Relaxed structures: P-3m1 MgAl2C2(10-11) on F-43m CdTe(100)

4 cells of MgAl2C2(10-11) on 4 of CdTe(100), with [1-210] along [001]; the film is strained by +1.1% and −3.0% in the plane and +1.3% along its normal. The learned potential PET-MAD placed the film on the substrate, for up to three pairs of terminations. DFT then relaxed up to 6 Å on each side of the interface, with the rest of the substrate held and the rest of the film rigid, and the same atoms of each slab alone.

The interface (56 Al, 56 C, 28 Cd, 28 Mg and 28 Te atoms), relaxed in r2SCAN+rVV10:
196
Lattice="4.6152 4.6152 0 -9.2304 9.2304 0 0 0 53.76" pbc="T T F"
Cd 2.305 2.304 7.13
Cd -2.311 6.919 7.13
Te -0.323 2.311 7.166
Te -4.938 6.926 7.166
Te 0.319 6.923 7.162
Te -4.296 11.539 7.162
Cd 0 0.001 8.842
Cd -4.615 4.616 8.842
Cd 0 4.618 8.846
Cd -4.615 9.233 8.846
Te -2.309 4.63 10.493
Te 2.308 4.602 10.492
Te -6.925 9.245 10.493
Te -2.307 9.217 10.492
Cd -2.308 2.308 12.118
Cd 2.308 2.308 12.118
Cd -6.923 6.923 12.118
Cd -2.308 6.923 12.118
Te 0 2.308 13.749
Te -4.615 6.923 13.749
Te 0 6.923 13.749
Te -4.615 11.538 13.749
Cd 0 0 15.381
Cd -4.615 4.615 15.381
Cd 0 4.615 15.381
Cd -4.615 9.23 15.381
Te -2.308 4.615 17.013
Te 2.308 4.615 17.013
Te -6.923 9.23 17.013
Te -2.308 9.23 17.013
Cd -2.308 2.308 18.644
Cd 2.308 2.308 18.644
Cd -6.923 6.923 18.644
Cd -2.308 6.923 18.644
Te 0 2.308 20.276
Te -4.615 6.923 20.276
Te 0 6.923 20.276
Te -4.615 11.538 20.276
Cd 0 0 21.908
Cd -4.615 4.615 21.908
Cd 0 4.615 21.908
Cd -4.615 9.23 21.908
Te -2.287 4.62 23.504
Te 2.312 4.58 23.534
Te -6.923 9.165 23.519
Te -2.322 9.193 23.536
Cd 2.246 6.916 25.102
Cd -6.857 11.456 25.122
Cd -2.27 6.88 25.176
Cd -2.439 11.488 25.156
Te 0.019 2.353 26.712
Te -4.65 6.657 26.756
Te 0.037 7.316 26.76
Te -4.675 11.682 26.867
Cd 0.459 4.876 27.931
Cd -4.843 9.174 27.985
Al 0.118 1.535 29.305
Al -3.291 7.19 29.396
Al -1.002 9.649 29.37
Al 2.553 3.703 29.482
Mg 1.028 7.629 29.934
C 1.914 1.976 30.029
C -1.56 7.848 29.989
C 4.252 4.38 30.055
C 1.114 5.105 30.143
C -3.833 5.463 30.07
Mg -7.156 8.744 30.183
C -4.675 8.655 30.225
Mg -4.658 11.124 30.173
C -1.263 2.909 30.302
Mg -1.427 5.199 30.264
C -2.367 10.972 30.293
Al 0.499 3.4 30.998
Al 2.824 5.771 30.965
Al -5.256 6.916 31.015
Al -2.921 9.215 30.982
Al -1.197 7.487 31.928
Al -3.553 5.159 31.993
Al -6.966 10.938 31.959
Al -4.694 13.285 31.988
C -1.757 5.72 32.65
C 0.53 8.021 32.699
C -7.53 9.19 32.678
C -5.212 11.498 32.667
Mg -1.636 3.252 32.784
Mg -2.766 11.343 32.811
Mg 0.693 5.579 32.895
Mg -5.058 9.05 32.859
C 0.823 3.154 32.963
C 3.111 5.445 32.954
C -4.943 6.607 32.974
C -2.656 8.913 32.958
Al 0.281 1.383 33.649
Al -3.165 7.141 33.646
Al 2.591 3.67 33.655
Al -0.885 9.437 33.654
Al -1.462 5.417 34.611
Al 0.847 7.735 34.627
Al -7.229 8.882 34.616
Al -4.915 11.194 34.617
C -1.999 3.658 35.311
C 0.309 5.965 35.311
C -5.46 9.427 35.311
C -3.153 11.734 35.311
Mg 0.449 3.511 35.457
Mg 2.757 5.819 35.457
Mg -5.32 6.972 35.457
Mg -3.012 9.28 35.457
C 0.587 1.059 35.605
C 2.895 3.367 35.605
C -2.874 6.828 35.605
C -0.567 9.136 35.605
Al -3.405 5.056 36.295
Al -1.098 7.363 36.295
Al -6.867 10.825 36.295
Al -4.559 13.132 36.295
Al -1.678 3.333 37.254
Al 0.629 5.641 37.254
Al -5.14 9.102 37.254
Al -2.832 11.41 37.254
C 0.096 3.87 37.945
C 2.403 6.178 37.945
C -5.673 7.332 37.945
C -3.365 9.639 37.945
Mg 0.236 1.416 38.091
Mg 2.544 3.724 38.091
Mg -3.225 7.185 38.091
Mg -0.918 9.493 38.091
C -3.087 4.733 38.239
C -0.779 7.041 38.239
C -6.548 10.502 38.239
C -4.241 12.81 38.239
Al -1.311 5.268 38.93
Al 0.997 7.576 38.93
Al -7.08 8.73 38.93
Al -4.772 11.037 38.93
Al 0.416 3.546 39.888
Al 2.724 5.854 39.888
Al -5.353 7.008 39.888
Al -3.045 9.315 39.888
C -0.117 1.775 40.579
C 2.191 4.083 40.579
C -3.578 7.544 40.579
C -1.271 9.852 40.579
Mg -3.438 5.09 40.725
Mg -1.13 7.398 40.725
Mg -6.899 10.859 40.725
Mg -4.592 13.167 40.725
C -0.992 4.946 40.873
C 1.315 7.254 40.873
C -6.761 8.408 40.873
C -4.454 10.715 40.873
Al -1.523 3.174 41.564
Al 0.784 5.481 41.564
Al -4.985 8.943 41.564
Al -2.677 11.25 41.564
Al 0.186 1.466 42.531
Al 2.493 3.773 42.531
Al -3.276 7.235 42.531
Al -0.968 9.542 42.531
C 1.972 1.988 43.18
C 4.279 4.296 43.18
C -3.797 5.45 43.18
C -1.49 7.757 43.18
Mg -1.359 5.318 43.319
Mg 0.948 7.626 43.319
Mg -7.128 8.78 43.319
Mg -4.821 11.087 43.319
C -1.218 2.869 43.517
C 1.09 5.177 43.517
C -4.679 8.638 43.517
C -2.372 10.946 43.517
Al 0.538 3.42 44.249
Al 2.846 5.728 44.249
Al -5.231 6.881 44.249
Al -2.923 9.189 44.249
Al -3.452 5.1 45.106
Al -1.144 7.407 45.106
Al -6.913 10.869 45.106
Al -4.606 13.176 45.106
C -1.758 5.714 45.881
C 0.55 8.022 45.881
C -7.527 9.176 45.881
C -5.219 11.483 45.881
Mg -1.684 3.342 46.128
Mg 0.624 5.65 46.128
Mg -5.145 9.111 46.128
Mg -2.837 11.419 46.128
C 0.847 3.108 46.208
C 3.155 5.416 46.208
C -4.922 6.57 46.208
C -2.614 8.877 46.208
Al 0.362 1.285 46.662
Al 2.67 3.592 46.662
Al -3.099 7.054 46.662
Al -0.791 9.361 46.662

The strained slab of P-3m1 MgAl2C2(10-11) alone (56 Al, 56 C and 28 Mg atoms), relaxed in r2SCAN+rVV10:
140
Lattice="4.6152 4.6152 0 -9.2304 9.2304 0 0 0 30.24" pbc="T T F"
Al 0.127 1.531 6.541
Al 2.434 3.839 6.541
Al -3.335 7.301 6.541
Al -1.028 9.608 6.541
C 1.951 2.015 7
C 4.259 4.321 7
C -3.818 5.476 7
C -1.51 7.782 7
Mg -1.277 5.246 7.09
Mg 1.03 7.554 7.09
Mg -7.046 8.707 7.09
Mg -4.739 11.015 7.09
C -1.215 2.873 7.325
C 1.092 5.181 7.325
C -4.677 8.642 7.325
C -2.369 10.95 7.325
Al 0.482 3.483 8.093
Al 2.79 5.791 8.094
Al -5.287 6.945 8.093
Al -2.98 9.253 8.094
Al -3.506 5.165 8.964
Al -1.199 7.473 8.964
Al -6.968 10.934 8.964
Al -4.66 13.242 8.964
C -1.758 5.724 9.698
C 0.55 8.032 9.698
C -7.527 9.185 9.698
C -5.219 11.493 9.698
Mg -1.612 3.272 9.894
Mg 0.695 5.579 9.894
Mg -5.074 9.04 9.894
Mg -2.766 11.349 9.894
C 0.828 3.136 10.018
C 3.136 5.444 10.018
C -4.941 6.598 10.018
C -2.633 8.905 10.017
Al 0.304 1.353 10.678
Al 2.612 3.66 10.678
Al -3.157 7.122 10.678
Al -0.85 9.429 10.678
Al -1.451 5.418 11.651
Al 0.857 7.726 11.651
Al -7.22 8.88 11.651
Al -4.912 11.188 11.651
C -1.983 3.646 12.338
C 0.325 5.953 12.338
C -5.444 9.415 12.338
C -3.136 11.722 12.338
Mg 0.465 3.499 12.484
Mg 2.773 5.807 12.484
Mg -5.304 6.96 12.484
Mg -2.996 9.268 12.484
C 0.604 1.047 12.632
C 2.911 3.355 12.632
C -2.858 6.816 12.632
C -0.55 9.124 12.632
Al -3.389 5.044 13.322
Al -1.082 7.351 13.322
Al -6.851 10.813 13.322
Al -4.543 13.12 13.322
Al -1.662 3.322 14.281
Al 0.646 5.629 14.281
Al -5.123 9.091 14.281
Al -2.816 11.398 14.281
C 0.112 3.858 14.972
C 2.42 6.166 14.972
C -5.657 7.32 14.972
C -3.349 9.627 14.972
Mg 0.253 1.404 15.118
Mg 2.56 3.712 15.118
Mg -3.209 7.173 15.118
Mg -0.901 9.481 15.118
C -3.071 4.721 15.266
C -0.763 7.029 15.266
C -6.532 10.49 15.266
C -4.224 12.798 15.266
Al -1.294 5.256 15.957
Al 1.013 7.564 15.957
Al -7.063 8.718 15.957
Al -4.756 11.025 15.957
Al 0.433 3.534 16.915
Al 2.74 5.842 16.915
Al -5.336 6.996 16.915
Al -3.029 9.303 16.915
C -0.101 1.763 17.606
C 2.207 4.071 17.606
C -3.562 7.532 17.606
C -1.254 9.84 17.606
Mg -3.421 5.078 17.753
Mg -1.114 7.386 17.753
Mg -6.883 10.848 17.753
Mg -4.575 13.155 17.753
C -0.976 4.934 17.9
C 1.332 7.242 17.9
C -6.745 8.396 17.9
C -4.437 10.703 17.9
Al -1.507 3.162 18.591
Al 0.801 5.469 18.591
Al -4.968 8.931 18.591
Al -2.661 11.238 18.591
Al 0.202 1.454 19.558
Al 2.51 3.761 19.558
Al -3.259 7.223 19.558
Al -0.952 9.53 19.558
C -3.781 5.438 20.207
C -1.474 7.745 20.207
C -7.243 11.207 20.207
C -4.935 13.515 20.207
Mg -1.343 5.306 20.346
Mg 0.965 7.614 20.346
Mg -7.112 8.768 20.346
Mg -4.804 11.075 20.346
C -1.202 2.857 20.544
C 1.106 5.165 20.544
C -4.663 8.626 20.544
C -2.355 10.934 20.544
Al 0.554 3.408 21.276
Al 2.862 5.716 21.276
Al -5.215 6.869 21.276
Al -2.907 9.177 21.276
Al -3.435 5.088 22.134
Al -1.128 7.395 22.134
Al -6.897 10.857 22.134
Al -4.589 13.164 22.134
C -1.742 5.702 22.908
C 0.566 8.01 22.908
C -7.51 9.164 22.908
C -5.203 11.472 22.908
C 0.864 3.096 23.235
Mg -1.667 3.33 23.155
C 3.171 5.404 23.235
Mg 0.64 5.638 23.155
C -4.905 6.558 23.235
C -2.598 8.866 23.235
Mg -5.129 9.1 23.155
Mg -2.821 11.407 23.155
Al 0.379 1.273 23.689
Al 2.686 3.58 23.689
Al -3.083 7.042 23.689
Al -0.775 9.349 23.689

The interface (56 Al, 56 C, 28 Cd, 28 Mg and 28 Te atoms), relaxed in r2SCAN+rVV10:
196
Lattice="4.6152 4.6152 0 -9.2304 9.2304 0 0 0 56" pbc="T T F"
Te -0.024 2.299 7.099
Te -4.64 6.915 7.099
Cd 0.002 0.595 9.169
Cd 0.013 4.02 9.16
Cd -4.614 5.21 9.169
Cd -4.602 8.635 9.16
Te -2.304 4.622 10.683
Te 2.309 4.622 10.695
Te -6.919 9.237 10.683
Te -2.306 9.238 10.695
Cd -2.283 6.926 12.339
Cd 2.286 6.935 12.341
Cd -6.899 11.541 12.339
Cd -2.329 11.551 12.341
Te 0 2.308 13.961
Te -4.615 6.923 13.961
Te 0 6.923 13.961
Te -4.615 11.538 13.961
Cd 0 0 15.593
Cd -4.615 4.615 15.593
Cd 0 4.615 15.593
Cd -4.615 9.23 15.593
Te -2.308 4.615 17.224
Te 2.308 4.615 17.224
Te -6.923 9.23 17.224
Te -2.308 9.23 17.224
Cd -2.308 2.308 18.856
Cd 2.308 2.308 18.856
Cd -6.923 6.923 18.856
Cd -2.308 6.923 18.856
Te 0 2.308 20.488
Te -4.615 6.923 20.488
Te 0 6.923 20.488
Te -4.615 11.538 20.488
Cd 0 0 22.12
Cd -4.615 4.615 22.12
Cd 0 4.615 22.12
Cd -4.615 9.23 22.12
Te -2.308 4.615 23.751
Te 2.308 4.615 23.751
Te -6.923 9.23 23.751
Te -2.308 9.23 23.751
Cd -2.267 2.276 25.384
Cd -6.902 6.939 25.414
Cd -2.484 6.916 25.358
Cd -6.903 11.547 25.36
Te -0.082 7.133 26.812
Te 0.072 2.154 27.045
Te -4.614 11.386 27.076
Te -4.651 7.049 27.168
Cd -0.895 4.723 27.743
Cd -8.568 8.998 28.521
Cd -3.489 9.215 28.766
Cd -0.698 9.335 28.781
Te -2.652 4.141 29.709
Te -6.458 9.72 30.249
Al -2.821 10.206 31.5
Al -1.787 2.32 31.667
Al -5.039 7.823 31.674
Al 0.567 4.545 31.782
C 2.401 5.065 32.237
Mg -2.977 5.814 32.163
C -5.684 6.108 32.201
C -3.323 8.453 32.234
C 0.07 2.72 32.262
Mg -6.561 11.864 32.326
Mg 0.209 0.215 32.361
Mg -0.776 8.207 32.372
C -4.214 11.617 32.398
C -6.484 9.275 32.474
C -0.728 5.859 32.645
C -3.094 3.589 32.773
Al -7.119 7.506 33.176
Al -4.715 9.907 33.207
Al -1.331 4.129 33.389
Al 0.986 6.458 33.37
Al -5.305 5.825 34.149
Al 0.446 2.38 34.196
Al 2.719 4.719 34.227
Al -3.019 8.109 34.17
C -0.104 0.617 34.901
C 2.208 2.926 34.899
C -3.604 6.409 34.949
C -1.295 8.716 34.92
Mg -3.445 3.958 35.082
Mg -1.132 6.246 35.109
C -6.772 7.287 35.146
Mg -6.89 9.7 35.101
Mg -4.592 12.02 35.075
C -4.483 9.585 35.168
C -0.984 3.811 35.295
C 1.337 6.084 35.277
Al -1.521 2.041 35.92
Al 0.784 4.329 35.925
Al -4.983 7.787 35.867
Al -2.679 10.104 35.852
Al 0.187 0.318 36.861
Al 2.501 2.625 36.86
Al -3.279 6.092 36.873
Al -0.971 8.402 36.862
C -3.81 4.321 37.556
C -1.502 6.628 37.556
C -7.271 10.089 37.556
C -4.964 12.397 37.556
Mg -1.362 4.174 37.702
Mg 0.946 6.482 37.702
Mg -7.131 7.635 37.702
Mg -4.823 9.943 37.702
C -1.224 1.722 37.85
C 1.084 4.03 37.85
C -4.685 7.491 37.85
C -2.378 9.799 37.85
Al 0.552 2.257 38.541
Al 2.86 4.565 38.541
Al -5.216 5.719 38.541
Al -2.909 8.026 38.541
Al -3.489 3.997 39.499
Al -1.182 6.304 39.499
Al -6.951 9.765 39.499
Al -4.643 12.073 39.499
C -1.715 4.533 40.19
C 0.592 6.841 40.19
C -7.484 7.995 40.19
C -5.176 10.302 40.19
Mg -1.575 2.079 40.337
Mg 0.733 4.387 40.337
Mg -5.036 7.848 40.337
Mg -2.728 10.156 40.337
C 0.871 1.935 40.484
C 3.179 4.242 40.484
C -4.898 5.396 40.484
C -2.59 7.704 40.484
Al -3.122 5.931 41.175
Al -0.814 8.239 41.175
Al -8.891 9.393 41.175
Al -6.583 11.7 41.175
Al -1.395 4.209 42.133
Al 0.913 6.517 42.133
Al -7.163 7.671 42.133
Al -4.856 9.978 42.133
C -1.928 2.438 42.825
C 0.38 4.746 42.825
C -5.389 8.207 42.825
C -3.082 10.515 42.825
Mg 0.52 2.292 42.971
Mg 2.828 4.599 42.971
Mg -5.249 5.753 42.971
Mg -2.941 8.061 42.971
C -2.803 5.609 43.118
C -0.496 7.917 43.118
C -8.572 9.07 43.118
C -6.264 11.378 43.118
Al -3.334 3.837 43.809
Al -1.027 6.144 43.809
Al -6.796 9.605 43.809
Al -4.488 11.913 43.809
Al -1.625 2.129 44.776
Al 0.682 4.436 44.776
Al -5.087 7.898 44.776
Al -2.779 10.205 44.776
C 0.16 2.651 45.425
C 2.468 4.959 45.425
C -5.609 6.113 45.425
C -3.301 8.42 45.425
Mg -3.17 5.981 45.565
Mg -0.863 8.289 45.565
Mg -8.939 9.443 45.565
Mg -6.631 11.75 45.565
C -3.029 3.532 45.762
C -0.721 5.84 45.762
C -6.49 9.301 45.762
C -4.183 11.609 45.762
Al -1.273 4.083 46.494
Al 1.035 6.391 46.494
Al -7.042 7.544 46.494
Al -4.734 9.852 46.494
Al 0.506 2.301 47.352
Al 2.814 4.609 47.352
Al -5.263 5.763 47.352
Al -2.955 8.07 47.352
C -0.107 0.608 48.126
C 2.2 2.916 48.126
C -3.569 6.377 48.126
C -1.261 8.685 48.126
Mg -3.495 4.005 48.373
Mg -1.187 6.313 48.373
Mg -6.956 9.774 48.373
Mg -4.649 12.082 48.373
C -0.964 3.771 48.453
C 1.344 6.079 48.453
C -6.733 7.233 48.453
C -4.425 9.54 48.453
Al -1.449 1.948 48.907
Al 0.859 4.255 48.907
Al -4.91 7.717 48.907
Al -2.602 10.024 48.907
